Relaxed structures: Mo3Ta on amorphous HfO2

The learned potential PET-MAD made the oxide and the electrode by melting and quenching. DFT then relaxed the atoms toward forces of 0.1 eV/Å.

A periodic stack of oxide and electrode (Hf42Mo56O84Ta19), relaxed in r2SCAN:
201
Lattice="10.5 0 0 0 10.5 0 0 0 26.6291" pbc="T T T"
O 1.055 3.586 0.039
Hf 0.469 7.981 0.049
Hf 5.991 4.519 0.221
O 5.534 6.563 0.15
O 7.953 5.582 0.321
Hf 1.163 1.509 0.401
Hf 7.613 1.555 0.436
Hf 2.183 5.226 0.43
Hf 4.335 0.569 0.498
O 9.609 1.957 0.478
O 5.703 2.536 0.931
O 2.343 7.505 0.95
O 2.364 -0.001 1.161
O 6.499 0.117 1.3
O 4.47 9.059 1.33
O 0.052 9.158 1.649
O 8.051 7.72 1.73
O 9.552 4.331 1.826
O 6.391 4.686 2.281
O 2.265 5.092 2.354
O 0.899 1.911 2.51
O 7.83 2.234 2.546
Hf 8.19 5.723 2.476
O 4.363 1.016 2.627
Hf 2.852 8.818 2.561
Hf 5.808 2.705 3.034
O 10.194 6.668 2.965
Hf 9.672 2.855 3.15
Hf 9.396 8.513 3.106
Hf 5.934 10.014 3.112
Hf 2.469 1.516 3.712
O 4.55 8.72 3.831
O 7.76 9.525 3.79
Hf 1.236 5.764 3.883
O 2.125 10.116 3.858
O 3.903 3.074 4.055
O 8.634 4.592 4.199
O 7.638 6.956 4.213
O 2.497 7.334 4.23
O 6.241 1.106 4.347
O 0.616 3.886 4.317
O 6.317 3.692 4.809
O 9.335 2.181 5.119
O 9.933 8.657 5.124
Hf 7.254 5.454 5.481
O 1.752 1.68 5.554
O 5.178 5.879 5.634
Hf 4.229 7.679 5.592
Hf 4.402 3.869 5.786
O 0.23 6.029 5.754
Hf 7.873 8.689 5.793
Hf 7.285 1.965 5.949
Hf 10.044 4.111 6.103
O 5.864 8.786 6.072
O 2.641 4.696 6.22
O 8.358 0.163 6.254
Hf 0.004 0.798 6.318
O 5.36 2.326 6.621
O 8.022 3.857 6.748
Hf 0.711 7.806 6.656
O 8.005 6.852 6.805
O 2.73 7.343 6.968
O 1.229 9.789 6.982
Mo 1.732 2.926 7.341
Mo 5.602 9.552 8.065
Ta 2.493 5.443 8.152
Mo 4.955 1.585 8.408
Mo 8.391 10.35 8.368
Mo 2.719 0.558 8.482
Ta 8.498 7.608 8.606
Mo 8.009 2.752 8.705
Ta 3.383 8.091 8.925
Mo 0.266 9.852 8.928
Mo 0.097 2.051 9.024
Ta 0.014 4.697 9.183
Mo 0.598 7.274 9.518
Mo 2.878 3.18 9.696
Mo 6.238 8.228 10.02
Ta 7.5 5.573 10.213
Mo 5.755 3.187 10.307
Ta 4.626 5.769 10.254
Mo 4.087 10.169 10.444
Ta 6.96 0.63 10.502
Mo 8.597 3.328 11.015
Mo 9.57 0.804 11.121
Mo 2.133 5.884 11.091
Mo 8.825 8.763 11.161
Ta 1.777 1.15 11.279
Mo 1.325 8.92 11.28
Mo 0.62 3.551 11.621
Ta 9.857 6.256 11.611
Mo 4.053 7.822 11.879
Mo 4.652 1.644 12.047
Mo 3.318 3.879 12.359
Mo 6.198 4.419 12.46
Mo 6.603 7.037 12.519
Mo 6.127 9.537 12.613
Mo 7.319 2.023 12.956
Mo 3.393 9.939 13.143
Mo 8.426 10.25 13.483
Mo 0.554 10.262 13.508
Mo 10.148 2.382 13.551
Mo 8.761 4.716 13.556
Mo 1.77 7.885 13.606
Mo 3.83 5.977 13.73
Ta 0.867 5.33 13.825
Mo 9.21 7.632 13.831
Ta 2.673 1.668 14.12
Mo 5.188 3.462 14.507
Ta 5.606 0.575 14.687
Mo 6.567 5.866 14.819
Mo 4.511 8.097 15.044
Mo 7.273 8.524 15.262
Mo 7.83 2.988 15.611
Ta 2.464 3.846 15.562
Mo 10.28 8.862 15.814
Ta 0.232 1.275 15.857
Mo 1.832 6.888 15.915
Mo 2.662 10.085 15.957
Mo 8.865 6.189 16.224
Mo 10.428 4.277 16.286
Mo 7.992 0.533 16.435
Ta 4.333 5.531 16.499
Mo 4.542 2.092 16.553
Mo 5.506 9.689 17.073
Mo 6.332 7.035 17.347
Mo 6.526 4.375 17.454
Mo 1.707 2.135 17.667
Ta 8.383 8.706 17.942
Mo 1.211 9.339 17.922
Mo 8.979 3.068 17.996
Ta 2.044 5.095 18.042
Ta 3.628 7.902 18.041
Mo 10.482 6.783 18.135
Mo 3.753 0.484 18.309
Mo 9.762 0.583 18.286
Ta 6.62 1.628 18.396
Mo 4.227 3.486 18.638
O 6.637 5.841 19.091
O 2.546 4.421 19.864
O 4.041 7.613 20.005
O 8.865 4.039 20.067
Hf 6.179 7.832 20.093
O 8.03 8.808 20.113
O 10.149 6.641 20.222
O 1.532 9.402 20.266
O 9.763 0.38 20.41
Hf 1.244 1.034 20.387
O 6.967 1.407 20.368
Hf 0.266 4.702 20.376
Hf 10.148 8.656 20.38
O 3.358 0.71 20.498
Hf 6.927 4.446 20.577
O 4.959 3.489 20.652
O 5.528 9.597 20.93
Hf 3.472 9.218 21.12
Hf 5.102 1.407 21.385
O 1.034 2.864 21.438
O 6.451 6.338 21.566
Hf 8.089 0.082 21.75
Hf 3.008 3.989 21.85
O 1.397 5.358 21.983
O 9.638 9.121 22.301
O 1.419 0.599 22.505
O 7.126 3.977 22.573
O 2.376 8.353 22.653
O 6.534 1.143 22.846
O 9.097 1.526 22.818
O 4.136 2.536 22.812
O 3.828 5.515 22.798
O 4.125 10.301 22.903
O 7.32 9.248 23.176
Hf 0.527 2.238 23.448
Hf 5.764 5.962 23.458
Hf 1.918 6.597 23.492
O 10.448 6.719 23.69
Hf 8.938 7.94 23.788
O 2.123 3.481 23.9
Hf 7.731 2.595 23.951
Hf 2.273 10.026 23.99
O 4.853 7.6 24.148
Hf 5.802 10.155 24.259
O 9.63 3.42 24.445
O 7.461 6.704 24.454
O 5.575 4.319 24.727
Hf 3.925 3.034 24.879
O 1.038 0.963 25.006
O 1.33 8.639 25.06
O 7.565 0.848 25.191
O 5.091 1.406 25.205
O 2.767 6.371 25.338
O 3.759 9.8 25.445
O 9.128 8.394 25.738
O 6.132 8.985 25.89
O 7.612 3.354 26.013
Hf 4.138 7.853 26.075
Hf 9.592 4.194 26.399
O 3.041 1.998 26.463
O 0.207 6 26.548
Hf 7.363 7.54 26.453
O 3.932 4.34 26.621

A periodic stack of oxide and electrode (Hf42Mo56O84Ta19), relaxed in r2SCAN:
201
Lattice="10.5 0 0 0 10.5 0 0 0 26.0788" pbc="T T T"
O 9.658 0.027 0.244
O 6.665 0.744 0.16
O 3.912 3.396 0.166
Hf 8.023 5.332 0.153
Hf 2.832 1.696 0.416
O 1.198 5.736 0.448
Hf 6.09 2.722 0.755
O 8.045 3.375 1.016
Hf 5.207 10.068 0.988
Hf 5.447 6.742 1.138
O 3.989 8.419 1.051
O 3.559 6.013 1.393
O 1.353 8.286 1.362
O 6.713 8.702 1.351
O 9.519 5.268 1.529
O 9.302 8.067 1.489
O 4.58 1.51 1.702
Hf 10.174 3.372 1.728
O 2.172 0.197 1.809
O 1.831 2.843 1.872
Hf 10.441 9.823 1.931
O 7.212 6.039 1.98
O 5.356 4.093 2.305
Hf 0.299 6.666 2.279
Hf 3.341 4.307 2.37
O 10.229 1.419 2.552
O 6.847 2.003 2.789
Hf 7.734 7.873 3.027
O 4.974 9.954 2.996
Hf 2.983 8.945 3.11
O 8.668 9.925 3.051
O 0.792 4.69 3.238
O 5.441 7.314 3.201
Hf 7.076 4.336 3.426
Hf 1.815 1.379 3.546
O 1.836 7.219 3.532
Hf 5.107 1.364 3.835
O 8.95 3.366 3.767
Hf 8.457 1.244 3.871
O 3.437 2.73 3.899
O 9.525 7.168 3.922
O 0.961 9.802 3.859
O 3.475 5.252 4.108
O 3.269 0.259 4.416
O 7.317 6.003 4.494
O 5.905 3.621 4.849
O 7.261 8.527 4.868
O 6.721 0.835 4.961
O 0.729 2.078 4.995
Hf 0.235 3.929 5.028
O 3.532 8.246 5.011
Hf 5.506 7.451 5.235
Hf 2.388 6.569 5.396
Hf 4.099 3.937 5.638
O 9.187 0.488 5.706
Hf 0.096 9.409 5.836
Hf 8.69 6.728 5.931
O 1.945 4.529 6.06
O 4.313 1.892 6.185
O 9.439 4.867 6.177
O 0.583 7.372 6.156
O 4.27 6.079 6.266
O 5.367 9.322 6.353
Hf 7.328 10.054 6.416
O 1.728 10.139 6.597
Hf 3.664 10.498 6.594
O 8.866 8.656 6.717
O 6.833 6.718 6.778
Mo 9.513 1.397 7.938
Mo 9.732 4.053 8.072
Mo 4.664 2.516 8.209
Ta 2.329 4.423 8.286
Mo 3.691 6.612 8.268
Mo 1.062 7.23 8.346
Mo 5.381 9.081 8.539
Mo 7.205 3.725 8.599
Mo 1.183 9.94 8.622
Ta 6.804 6.838 8.758
Ta 8.912 8.803 8.823
Ta 7.219 1.102 9.036
Mo 0.981 2.171 9.38
Mo 3.986 0.663 9.451
Mo 4.814 4.831 9.645
Mo 9.184 6.027 9.579
Mo 3.044 8.723 9.858
Mo 9.618 0.241 10.579
Ta 8.842 2.998 10.611
Mo 6.65 9.591 10.562
Ta 0.703 4.756 10.682
Mo 2.933 2.956 10.801
Mo 0.449 8.049 10.807
Mo 2.792 6.141 10.991
Ta 5.888 2.401 11.075
Ta 7.102 5.205 11.071
Ta 5.153 7.317 11.192
Ta 1.722 0.313 11.385
Ta 8.358 7.902 11.852
Mo 4.553 0.148 11.987
Mo 7.8 0.587 12.316
Mo 0.208 2.359 12.425
Ta 4.828 4.498 12.497
Mo 9.307 5.473 12.576
Mo 2.748 8.801 12.61
Mo 7.493 3.455 13.225
Mo 2.153 4.436 13.333
Ta 0.868 6.911 13.292
Mo 10.338 9.738 13.274
Mo 3.458 2.28 13.404
Mo 5.785 8.888 13.427
Mo 3.783 6.829 13.629
Ta 6.771 6.367 13.748
Mo 6.051 1.559 14.18
Mo 9.049 1.645 14.342
Mo 1.384 1.122 14.54
Mo 10.476 4.17 14.54
Mo 8.053 9.316 14.662
Mo 3.738 10.233 14.796
Mo 4.876 4.576 15.189
Mo 9.48 7.182 15.395
Mo 1.798 8.678 15.444
Mo 8.159 4.311 15.691
Mo 2.072 6.019 15.775
Ta 2.359 3.418 16.012
Mo 4.48 7.469 15.988
Mo 9.947 10.177 16.102
Mo 5.915 9.619 16.203
Mo 4.561 1.701 16.253
Mo 6.887 6.565 16.33
Mo 7.555 1.246 16.445
Mo 10.133 2.518 16.688
Ta 10.372 5.396 17.238
Mo 1.506 0.925 17.264
Mo 6.383 3.37 17.271
Mo 0.571 8.328 17.489
Mo 8.004 8.92 17.625
Ta 3.45 9.664 17.633
Mo 4.335 5.22 17.698
Mo 2.601 6.994 18.088
Mo 8.956 0.619 18.466
Mo 3.682 2.269 18.512
Mo 1.983 4.177 18.454
Ta 6.061 0.48 18.599
Ta 5.378 7.817 18.564
Hf 7.594 5.68 18.939
O 9.643 5.674 19.081
O 7.05 3.747 19.187
O 2.679 0.482 19.32
O 7.431 7.676 19.509
O 5.524 5.783 19.694
Hf 1.032 1.805 19.954
O 5.088 1.72 20.11
O 9.558 1.798 20.141
O 5.32 9.438 20.228
O 0.993 3.816 20.33
Hf 5.407 3.847 20.412
Hf 7.246 9.16 20.846
Hf 0.178 5.721 20.887
Hf 3.89 0.213 20.992
O 8.693 5.514 21.382
O 8.995 10.011 21.395
Hf 8.158 1.504 21.533
O 2.283 5.839 21.456
O 2.204 1.757 21.699
O 7.041 3.188 21.706
O 0.312 7.534 21.934
O 2.538 9.456 21.903
Hf 2.398 3.834 22.017
O 6.632 0.335 22.158
O 4.417 4.001 22.277
O 4.493 7.48 22.546
Hf 2.511 7.503 22.574
O 7.543 8.061 22.566
O 0.364 4.505 22.676
Hf 8.215 4.4 22.864
Hf 9.594 8.787 22.923
O 4.262 0.627 22.953
O 9.057 2.391 23.191
O 6.491 5.311 23.497
O 0.344 10.335 23.457
Hf 6.008 7.317 23.765
Hf 2.493 10.495 23.762
Hf 6.012 0.601 24.1
O 2.581 3.927 24.073
O 8.241 0.022 24.231
O 1.745 6.465 24.189
Hf 4.71 4.315 24.417
O 2.599 8.702 24.483
O 5.865 2.599 24.619
O 9.162 5.081 24.599
Hf 9.949 1.206 24.668
Hf 0.747 4.772 24.682
O 9.389 8.088 24.742
O 6.025 9.165 24.814
O 1.556 1.299 25.013
O 4.44 6.428 25.1
O 4.017 0.401 25.453
O 7.086 7.053 25.631
O 10.475 3.055 25.822
Hf 8.084 9.077 25.796
Hf 2.557 7.213 25.971
O 6.09 4.712 26.057

A periodic stack of oxide and electrode (Hf42Mo56O84Ta19), relaxed in r2SCAN:
201
Lattice="10.5 0 0 0 10.5 0 0 0 26.1986" pbc="T T T"
Hf 0.692 4.178 0.044
O 2.746 4.712 0.118
O 0.475 9.271 0.182
Hf 0.934 0.704 0.266
O 7.072 9.5 0.336
O 9.138 0.869 0.357
Hf 7.558 4.109 0.513
Hf 4.373 5.876 0.508
O 2.675 7.618 0.601
O 9.046 7.871 0.775
O 5.061 1.548 1.109
Hf 0.588 7.513 1.227
O 9.533 3.703 1.335
O 7.169 5.834 1.298
Hf 3.521 3.026 1.375
O 5.158 7.565 1.406
Hf 7.188 7.804 1.563
O 2.321 10.352 1.706
O 7.222 2.634 1.766
O 1.593 3.431 1.929
Hf 3.859 9.111 1.866
O 0.381 1.077 2.209
O 4.408 4.753 2.181
Hf 9.068 1.919 2.309
O 0.461 6.06 2.755
O 0.119 8.552 3.009
Hf 5.935 1.651 3.07
O 4.974 10.194 3.129
O 7.766 0.633 3.17
O 4.037 2.568 3.317
O 7.355 8.471 3.408
Hf 1.175 10.212 3.522
O 2.873 8.591 3.631
Hf 0.9 4.195 3.701
O 9.43 3.031 4.021
O 8.143 6.071 4.022
O 6.434 3.385 4.061
Hf 4.697 4.445 4.26
O 4.808 6.577 4.262
O 2.6 5.07 4.382
Hf 9.927 7.106 4.366
O 9.985 0.237 4.581
O 2.526 0.399 4.883
Hf 7.879 10.068 4.918
O 1.191 2.687 5.044
Hf 2.876 7.019 5.025
Hf 6.651 7.124 4.973
O 6.08 0.887 5.087
Hf 8.213 4.323 5.131
O 10.278 5.224 5.146
Hf 4.37 10.015 5.131
O 0.974 7.719 5.579
O 8.639 8.204 5.611
O 6.315 5.131 5.693
O 6.176 8.996 5.719
Hf 9.938 1.8 6.015
O 4.211 3.328 6.029
O 7.857 2.525 6.167
O 3.775 8.421 6.241
Hf 2.586 1.996 6.311
O 8.668 0.178 6.733
O 4.253 0.806 6.747
Hf 5.904 2.247 6.753
O 0.979 1.09 7.27
Mo 10.412 4.925 7.29
Ta 6.33 5.779 7.639
Ta 0.684 7.555 7.635
Ta 8.431 7.761 7.675
Mo 5.559 8.269 7.652
Mo 3.31 6.883 7.845
Mo 8.592 3.344 8.002
Mo 3.759 4.311 8.018
Ta 8.87 0.476 8.71
Mo 4.076 0.992 8.849
Ta 0.875 2.689 8.919
Mo 1.204 10.247 8.987
Mo 1.751 5.198 9.448
Mo 6.475 1.578 9.546
Mo 6.501 4.196 9.727
Ta 9.518 5.652 9.663
Mo 6.616 9.368 9.736
Mo 3.588 9.197 9.752
Mo 4.392 6.404 9.96
Mo 7.08 6.843 10.011
Mo 9.488 8.625 9.995
Mo 1.588 7.638 10.268
Mo 3.95 3.497 10.405
Mo 8.854 2.786 10.588
Mo 2.526 1.186 10.953
Mo 10.274 0.734 11.156
Mo 0.946 3.661 11.543
Mo 5.064 0.609 11.632
Mo 7.809 0.157 11.861
Mo 5.239 8.436 11.932
Mo 6.452 2.896 11.976
Mo 8.271 5.023 12.129
Mo 0.259 6.388 12.134
Mo 5.495 5.652 12.194
Mo 2.462 9.147 12.242
Mo 2.902 5.938 12.269
Ta 8.071 7.781 12.294
Mo 10.446 8.959 12.568
Ta 3.773 3.103 12.908
Mo 9.018 2.654 13.243
Ta 1.225 1.319 13.295
Mo 3.817 0.229 13.746
Mo 1.192 4.097 14.02
Mo 6.443 9.52 14.105
Mo 9.144 0.303 14.221
Mo 4.031 7.901 14.252
Mo 6.386 1.613 14.376
Mo 6.546 4.111 14.423
Mo 9.134 5.381 14.36
Mo 6.534 6.745 14.402
Mo 1.214 6.761 14.567
Mo 3.806 5.398 14.774
Ta 8.992 8.321 15.124
Ta 1.44 9.374 15.061
Mo 3.806 2.871 15.46
Ta 8.899 2.857 15.929
Ta 1.342 1.608 15.964
Ta 4.363 10.497 16.319
Mo 7.215 0.033 16.478
Ta 0.959 4.539 16.611
Mo 2.956 7.497 16.585
Mo 6.093 7.883 16.58
Ta 8.593 5.992 16.765
Mo 6.073 5.237 16.919
Mo 9.84 10.434 16.898
Mo 6.112 2.545 17.079
Ta 0.367 7.692 17.446
Ta 3.575 4.99 17.556
Mo 3.526 2.222 17.778
Mo 2.005 9.981 17.869
Mo 8.291 8.679 17.966
Ta 0.18 2.402 18.368
Mo 4.165 8.757 18.363
Mo 8.521 3.931 18.476
Mo 7.975 1.576 18.556
O 0.803 0.587 19.443
Hf 1.144 5.222 19.47
O 3.204 5.268 19.527
O 0.214 7.092 19.484
O 3.632 2.372 19.872
O 8.579 8.8 20.03
Hf 5.072 5.842 20.125
Hf 0.175 9.199 20.12
O 0.892 3.18 20.231
O 4.541 7.908 20.267
O 7.532 1.268 20.449
O 5.942 3.919 20.449
O 9.2 4.76 20.407
Hf 5.467 1.826 20.69
Hf 2.089 1.476 20.76
Hf 8.881 6.901 20.936
O 6.901 6.151 21.189
O 5.784 10.31 21.296
O 1.908 9.732 21.447
Hf 4.024 9.4 21.511
O 1.595 5.334 21.616
Hf 7.505 4.122 21.744
O 10.434 7.886 21.759
O 9.813 10.33 21.835
Hf 7.789 10.14 21.907
O 3.709 1.03 22.007
O 4.373 5.981 22.104
Hf 0.232 3.939 22.232
O 7.524 8.209 22.347
O 6.326 2.49 22.446
O 1.383 2.212 22.576
O 9.014 2.877 22.715
O 9.158 5.61 22.67
Hf 6.082 6.937 23.142
Hf 0.6 9.26 23.16
Hf 2.719 5.626 23.273
O 4.715 8.614 23.252
O 6.561 4.877 23.371
O 3.606 3.658 23.684
O 1.996 7.546 23.661
Hf 2.852 1.687 23.938
O 7.766 0.135 24.021
O 0.987 4.64 24.01
Hf 5.541 3.325 24.142
O 2.329 10.158 24.22
O 9.753 8.167 24.259
O 10.296 0.227 24.445
O 4.806 1.378 24.403
Hf 8.983 1.925 24.511
Hf 9.133 6.248 24.566
O 4.314 6.559 24.716
O 7.301 6.956 24.777
Hf 3.375 8.459 24.852
O 8.877 4.281 25.16
O 0.295 2.434 25.349
O 7.099 2.361 25.292
Hf 8.96 9.474 25.608
Hf 5.94 0.558 25.822
O 2.629 1.891 25.995
O 5.481 4.267 25.995
O 0.151 6.109 26.054
O 4.426 9.687 26.089

A periodic stack of oxide and electrode (Hf42Mo56O84Ta19), relaxed in r2SCAN:
201
Lattice="10.5 0 0 0 10.5 0 0 0 26.0844" pbc="T T T"
Hf 5.509 1.897 0.139
Hf 8.467 9.417 0.136
Hf 8.153 4.737 0.26
Hf 5.52 6.896 0.366
O 1.745 0.403 0.546
O 6.748 8.638 0.824
O 4.296 0.33 0.857
O 9.661 7.926 0.942
O 1.759 8.123 0.939
O 6.98 0.779 1.09
O 1.508 5.552 1.219
O 6.929 5.892 1.465
O 4.231 8.23 1.494
O 4.051 5.601 1.588
O 10.356 2.345 1.686
O 2.514 3.132 1.728
O 9.508 5.182 1.694
O 9.29 10.24 1.803
O 5.11 2.768 1.85
O 7.774 3.421 2.049
Hf 2.749 7.008 2.339
Hf 5.722 9.84 2.301
Hf 2.585 0.999 2.378
Hf 8.399 1.567 2.417
Hf 0.583 4.161 2.448
Hf 10.206 8.572 2.761
Hf 4.272 4.028 3.019
O 1.215 10.077 3.085
Hf 7.897 5.378 3.249
O 0.998 7.135 3.417
O 4.015 10.459 3.375
O 7.067 0.462 3.528
O 8.744 7.27 3.494
O 2.228 4.73 3.768
O 5.766 5.118 3.827
O 5.843 8.612 3.867
O 1.731 1.916 4.016
O 9.556 4.269 4.002
O 3.406 7.352 4.299
O 9.35 1.466 4.365
O 4.224 2.872 4.654
O 9.572 9.439 4.67
Hf 0.721 0.256 4.96
Hf 4.387 9.146 5.142
Hf 1.784 6.271 5.205
O 7.576 5.98 5.321
Hf 7.768 0.299 5.402
Hf 2.352 3.161 5.587
Hf 8.763 7.622 5.579
O 2.373 9.793 5.604
Hf 9.547 3.123 5.696
O 5.666 0.218 5.765
Hf 5.549 5.928 5.782
O 7.534 2.285 5.942
O 0.095 7.07 5.907
O 0.748 4.427 5.967
O 3.413 5.26 6.069
O 0.669 1.9 6.232
Hf 5.347 2.172 6.359
O 5.779 4.133 6.552
O 5.107 7.811 6.587
O 7.863 9.135 6.637
O 3.355 2.104 6.913
Mo 1.898 9.323 7.59
Mo 0.732 7.145 7.883
Ta 3.079 5.689 8.062
Mo 8.193 2.504 8.178
Mo 0.517 4.227 8.17
Mo 0.09 1.649 8.34
Mo 8.198 5.244 8.298
Mo 8.102 7.759 8.39
Mo 7.498 10.312 8.501
Mo 5.67 4.355 8.603
Mo 3.06 3.111 8.748
Mo 5.517 6.891 8.749
Mo 4.738 9.335 8.761
Mo 5.662 1.569 9.092
Mo 2.821 0.556 9.218
Ta 0.093 9.618 9.493
Mo 2.76 7.927 9.693
Ta 9.958 6.709 10.085
Ta 9.385 3.71 10.336
Mo 1.678 4.991 10.342
Ta 8.521 0.941 10.585
Ta 7.205 5.849 10.724
Ta 7.698 8.643 10.754
Ta 1.095 2.001 10.984
Mo 6.652 3.117 10.959
Ta 4.287 5.358 10.981
Ta 5.65 0.176 11.151
Mo 3.964 2.657 11.186
Mo 4.818 7.883 11.288
Ta 2.819 10.12 11.574
Mo 1.721 7.336 11.978
Mo 0.159 9.953 12.237
Mo 0.179 4.812 12.347
Mo 9.35 7.241 12.691
Mo 9.375 2.124 12.77
Mo 8.085 4.493 13.008
Mo 8.117 9.825 13.012
Mo 6.725 1.716 13.188
Mo 6.757 6.942 13.181
Ta 5.384 4.146 13.376
Mo 5.442 9.374 13.458
Mo 4.058 1.313 13.616
Mo 2.714 3.761 13.711
Mo 4.066 6.522 13.693
Mo 2.769 8.915 13.915
Ta 1.437 0.976 14.146
Mo 1.368 6.169 14.288
Mo 0.127 8.649 14.593
Mo 0.059 3.386 14.678
Mo 9.284 5.866 14.982
Ta 9.23 0.61 15.086
Mo 7.838 3.1 15.33
Ta 7.935 8.358 15.319
Mo 6.498 0.32 15.481
Ta 6.546 5.538 15.54
Mo 5.151 2.707 15.712
Mo 5.247 7.946 15.653
Mo 3.862 5.138 15.954
Ta 3.859 10.366 15.963
Mo 2.522 7.534 16.176
Mo 2.523 2.343 16.263
Mo 1.177 10.109 16.522
Mo 1.206 4.804 16.694
Mo 10.338 7.338 16.932
Mo 10.448 2.042 16.961
Mo 9.01 4.467 17.215
Mo 7.477 1.601 17.52
Mo 7.671 6.809 17.457
Ta 6.361 9.267 17.907
Mo 4.975 1.246 17.974
Ta 6.305 4.084 18.023
Mo 3.646 8.658 18.038
Mo 3.656 3.78 18.077
Mo 4.955 6.579 18.087
Mo 1.946 6.301 18.399
O 1.048 0.585 18.487
O 0.235 7.513 19.095
Hf 2.109 1.916 19.683
Hf 0.828 9.423 19.68
Hf 8.789 3.234 19.813
O 2.832 9.119 19.826
O 4.263 0.979 19.928
O 6.726 9.168 19.875
O 6.608 4.101 20.126
O 3.516 3.404 20.186
O 0.178 2.503 20.27
O 7.633 1.672 20.375
O 9.102 5.183 20.395
Hf 7.19 6.151 20.406
O 5.21 6.7 20.365
Hf 4.725 9.569 20.457
O 1.833 5.867 20.598
Hf 3.727 5.334 20.707
O 9.729 10.276 20.654
Hf 5.671 2.257 21.043
Hf 10.485 6.588 20.961
O 1.699 0.49 21.231
O 8.558 7.646 21.379
Hf 7.932 9.745 21.441
O 0.886 8.374 21.636
O 6.008 0.159 21.799
Hf 10.396 1.413 22.012
O 3.924 9.016 22.283
O 4.139 1.939 22.364
O 4.287 4.84 22.53
O 6.992 5.747 22.477
O 9.33 3.042 22.74
O 1.4 3.128 22.666
O 8.648 0.594 22.806
O 6.541 2.991 22.807
O 10.105 5.972 22.833
Hf 2.023 9.499 22.834
O 7.08 8.699 23.214
Hf 8.322 6.971 23.537
Hf 5.382 9.763 23.641
O 0.976 0.734 23.713
Hf 2.805 2.056 23.697
Hf 5.78 4.703 23.76
Hf 0.17 4.261 23.887
Hf 7.964 2.079 24.02
O 3.424 0.078 24.273
O 1.737 8.48 24.54
O 6.303 0.781 24.593
O 9.399 8.342 24.637
O 1.628 5.576 24.763
O 6.97 6.177 24.985
O 4.028 2.922 25.117
O 9.471 5.755 25.124
O 4.755 8.418 25.062
O 1.456 3.072 25.242
O 9.376 3.21 25.237
O 4.505 5.525 25.248
O 9.059 0.699 25.389
O 6.773 3.412 25.371
Hf 0.48 7.179 25.591
Hf 0.262 1.578 25.942
Hf 2.869 4.529 26.032
Hf 3.121 9.33 25.986
